Relaxed structures: I41/amd WB(001) on P6/mmm TaB2(10-11)

4 cells of WB(001) on 3 of TaB2(10-11), with [100] along [1-10-1]; the film is strained by +4.7% and −3.7% in the plane and +0.1% along its normal. The learned potential PET-MAD placed the film on the substrate, for up to three pairs of terminations. DFT then relaxed up to 6 Å on each side of the interface, with the rest of the substrate held and the rest of the film rigid, and the same atoms of each slab alone.

The interface (60 B, 18 Ta and 24 W atoms), relaxed in r2SCAN+rVV10:
102
Lattice="-4.623 -4.2523 0 4.623 -4.2523 0 0 0 38.4" pbc="T T F"
B 0.002 -6.666 7.264
B -1.539 -2.414 7.264
B 1.543 -2.414 7.264
B -1.54 -6.013 7.539
B 1.542 -6.013 7.539
B 0.001 -1.761 7.539
Ta -3.081 -4.194 7.67
Ta 0.001 -4.194 7.67
Ta 3.083 -4.194 7.67
B -1.54 -4.918 9.305
B 1.542 -4.918 9.305
B 0.001 -0.666 9.305
Ta 0.002 -6.734 9.661
Ta -1.54 -2.481 9.661
Ta 1.542 -2.481 9.661
B -3.082 -4.327 9.984
B 0 -4.327 9.984
B 3.082 -4.327 9.984
B -3.082 -3.18 11.375
B 0 -3.18 11.375
B 3.082 -3.18 11.375
Ta -1.541 -5.023 11.717
Ta 1.541 -5.023 11.717
Ta 0 -0.771 11.717
B 0 -6.873 12.066
B -1.541 -2.62 12.066
B 1.541 -2.62 12.066
B 0 -5.756 13.451
B -1.541 -1.504 13.451
B 1.541 -1.504 13.451
Ta -3.081 -3.347 13.789
Ta -0.002 -3.339 13.778
Ta 3.085 -3.341 13.778
B -1.535 -5.191 14.149
B 1.541 -5.193 14.148
B -0.006 -0.937 14.148
B 0.001 -8.302 15.521
B 1.541 -4.066 15.52
B -1.541 -4.05 15.52
Ta 1.542 -1.638 15.824
Ta 0.005 -5.908 15.9
Ta -1.546 -1.651 15.896
B -3.082 -3.475 16.245
B 0.007 -3.5 16.213
B 3.076 -3.5 16.215
B -1.565 -6.61 17.559
B 0.022 -2.361 17.557
B 1.54 -6.599 17.74
Ta 0.007 -8.439 17.89
Ta -1.555 -4.182 17.889
Ta 1.542 -4.199 17.94
B 1.54 -1.877 18.327
B -0.097 -6.09 18.443
B -1.436 -1.841 18.444
B -3.083 -5.004 19.679
B -0.782 -7.093 19.846
B -0.764 -2.84 19.872
W 1.541 -7.077 20.19
B 1.548 -4.889 20.158
W -0.689 -4.971 20.426
W 3.779 -4.97 20.427
W 1.546 -2.793 20.503
W -0.702 -7.077 22.241
W -3.061 -4.896 22.181
W 1.535 -4.984 22.318
W -0.845 -2.834 22.257
B -0.767 -4.951 22.947
B 3.855 -4.951 22.941
B 1.544 -2.814 22.924
B 1.541 -7.079 22.989
B -1.924 -6.013 23.93
B -4.228 -3.891 23.97
B 0.378 -3.88 23.981
B -1.915 -1.766 24.019
W 0.363 -6.02 24.704
W -1.931 -3.904 24.693
W 2.707 -3.872 24.685
W 0.412 -1.753 24.665
W 0.387 -8.14 26.455
W -1.925 -6.014 26.455
W 2.698 -6.014 26.455
W 0.387 -3.888 26.455
B 0.383 -6.013 27.157
B -1.928 -3.887 27.157
B 2.695 -3.887 27.157
B 0.383 -1.761 27.157
B 1.538 -7.077 28.229
B -0.773 -4.95 28.229
B 3.849 -4.95 28.229
B 1.538 -2.824 28.229
W -0.768 -7.078 28.873
W -3.08 -4.952 28.873
W 1.543 -4.952 28.873
W -0.768 -2.825 28.873
W 1.537 -7.079 30.687
W -0.774 -4.953 30.687
W 3.849 -4.953 30.687
W 1.537 -2.827 30.687
B -0.774 -7.079 31.184
B -3.085 -4.953 31.184
B 1.538 -4.953 31.184
B -0.774 -2.827 31.184

The strained slab of I41/amd WB(001) alone (24 B and 24 W atoms), relaxed in r2SCAN+rVV10:
48
Lattice="-4.623 -4.2523 0 4.623 -4.2523 0 0 0 25.6" pbc="T T F"
B -0.77 -7.084 7.213
B -3.082 -4.958 7.213
B 1.541 -4.958 7.213
B -0.77 -2.832 7.213
W 1.542 -7.084 7.671
W -0.77 -4.958 7.671
W 3.853 -4.958 7.671
W 1.542 -2.832 7.671
W -0.77 -7.084 9.493
W -3.082 -4.958 9.493
W 1.542 -4.958 9.493
W -0.77 -2.831 9.493
B 1.542 -7.084 10.159
B -0.77 -4.958 10.159
B 3.853 -4.958 10.159
B 1.542 -2.832 10.159
B 0.386 -8.147 11.216
B -1.926 -6.021 11.216
B 2.697 -6.021 11.216
B 0.386 -3.894 11.216
W 0.386 -6.021 11.914
W -1.926 -3.894 11.914
W 2.697 -3.894 11.914
W 0.386 -1.768 11.914
W 0.386 -8.147 13.682
W -1.925 -6.021 13.682
W 2.698 -6.021 13.682
W 0.386 -3.894 13.682
B 0.383 -6.02 14.383
B -1.929 -3.894 14.383
B 2.694 -3.894 14.383
B 0.383 -1.768 14.383
B 1.537 -7.083 15.455
B -0.774 -4.957 15.455
B 3.849 -4.957 15.455
B 1.537 -2.831 15.455
W -0.769 -7.084 16.1
W -3.08 -4.958 16.1
W 1.543 -4.958 16.1
W -0.769 -2.832 16.1
W 1.537 -7.086 17.914
W -0.775 -4.959 17.914
W 3.848 -4.959 17.914
W 1.537 -2.833 17.914
B -0.774 -7.086 18.411
B -3.085 -4.959 18.411
B 1.537 -4.959 18.411
B -0.774 -2.833 18.411
